Relaxed structures from a DFT study of Al vacancy in AuAl2 (Fm-3m)

They can include metastable forms and reference structures, such as a clean host or a free molecule. Learned potentials proposed many of the starting structures, and made any amorphous part.

A periodic cell (Al63Au32), relaxed in r2SCAN:
95
Lattice="0 12.0242 0 0 0 12.0242 12.0242 0 0" pbc="T T T"
Au 12.015 6.003 0.003
Au 3.014 9.027 0.003
Al 1.502 1.503 1.502
Al 4.515 1.503 1.502
Al 10.514 1.503 1.502
Al 1.502 4.515 1.502
Al 4.517 4.5 1.49
Al 7.514 4.503 1.503
Al 10.512 4.5 1.515
Al 1.502 7.515 1.502
Al 4.502 7.515 1.502
Al 7.515 7.515 1.502
Al 10.527 7.515 1.502
Al 1.502 10.515 1.502
Al 4.517 10.53 1.515
Al 7.514 10.528 1.502
Al 10.512 10.53 1.49
Au 0.006 3.011 3.011
Au 6.007 3.011 3.011
Au 3.014 6.003 3.002
Au 9.023 6.019 3.011
Au 6.006 9.011 3.011
Au 12.015 9.027 3.002
Au 2.999 12.019 3.011
Au 9.022 12.02 3.01
Al 1.502 1.503 4.515
Al 4.517 1.49 4.5
Al 7.515 1.503 4.502
Al 10.512 1.516 4.5
Al 1.502 4.513 4.512
Al 4.497 4.521 4.52
Al 7.527 4.501 4.5
Al 10.534 4.522 4.522
Al 1.502 7.515 4.506
Al 4.505 7.515 4.512
Al 7.514 7.515 4.515
Al 10.524 7.515 4.512
Al 1.503 10.518 4.512
Al 4.495 10.508 4.522
Al 7.502 10.53 4.5
Al 10.532 10.509 4.52
Au 12.015 0.003 6.003
Au 3.014 3.002 6.003
Au 9.023 3.011 6.019
Au 0.003 6.016 6.015
Au 6.015 6.003 6.003
Au 3.002 9.014 6.015
Au 9.014 9.027 6.003
Au 6.006 12.019 6.019
Al 1.502 1.503 7.515
Al 4.502 1.503 7.515
Al 7.515 1.503 7.515
Al 10.527 1.503 7.515
Al 1.502 4.507 7.515
Al 4.505 4.513 7.515
Al 7.515 4.515 7.515
Al 10.524 4.513 7.514
Al 1.502 7.515 7.515
Al 4.511 7.515 7.515
Al 7.515 7.515 7.515
Al 10.518 7.515 7.515
Al 1.502 10.523 7.515
Al 4.505 10.518 7.514
Al 7.515 10.515 7.515
Al 10.524 10.518 7.515
Au 3.014 0.003 9.027
Au 6.006 3.011 9.011
Au 12.015 3.002 9.027
Au 3.002 6.016 9.014
Au 9.014 6.003 9.027
Au 0.003 9.014 9.014
Au 6.015 9.027 9.027
Au 9.023 12.019 9.011
Al 1.502 1.503 10.514
Al 4.517 1.516 10.529
Al 7.514 1.503 10.527
Al 10.512 1.49 10.529
Al 1.503 4.513 10.517
Al 4.495 4.522 10.507
Al 7.502 4.5 10.529
Al 10.532 4.521 10.509
Al 1.502 7.515 10.523
Al 4.505 7.515 10.517
Al 7.515 7.515 10.514
Al 10.524 7.515 10.517
Al 1.502 10.518 10.517
Al 4.497 10.509 10.509
Al 7.527 10.53 10.529
Al 10.534 10.508 10.507
Au 2.998 3.011 12.018
Au 9.022 3.011 12.019
Au 6.006 6.019 12.018
Au 9.023 9.011 12.018
Au 0.006 12.019 12.018
Au 6.006 12.019 12.019
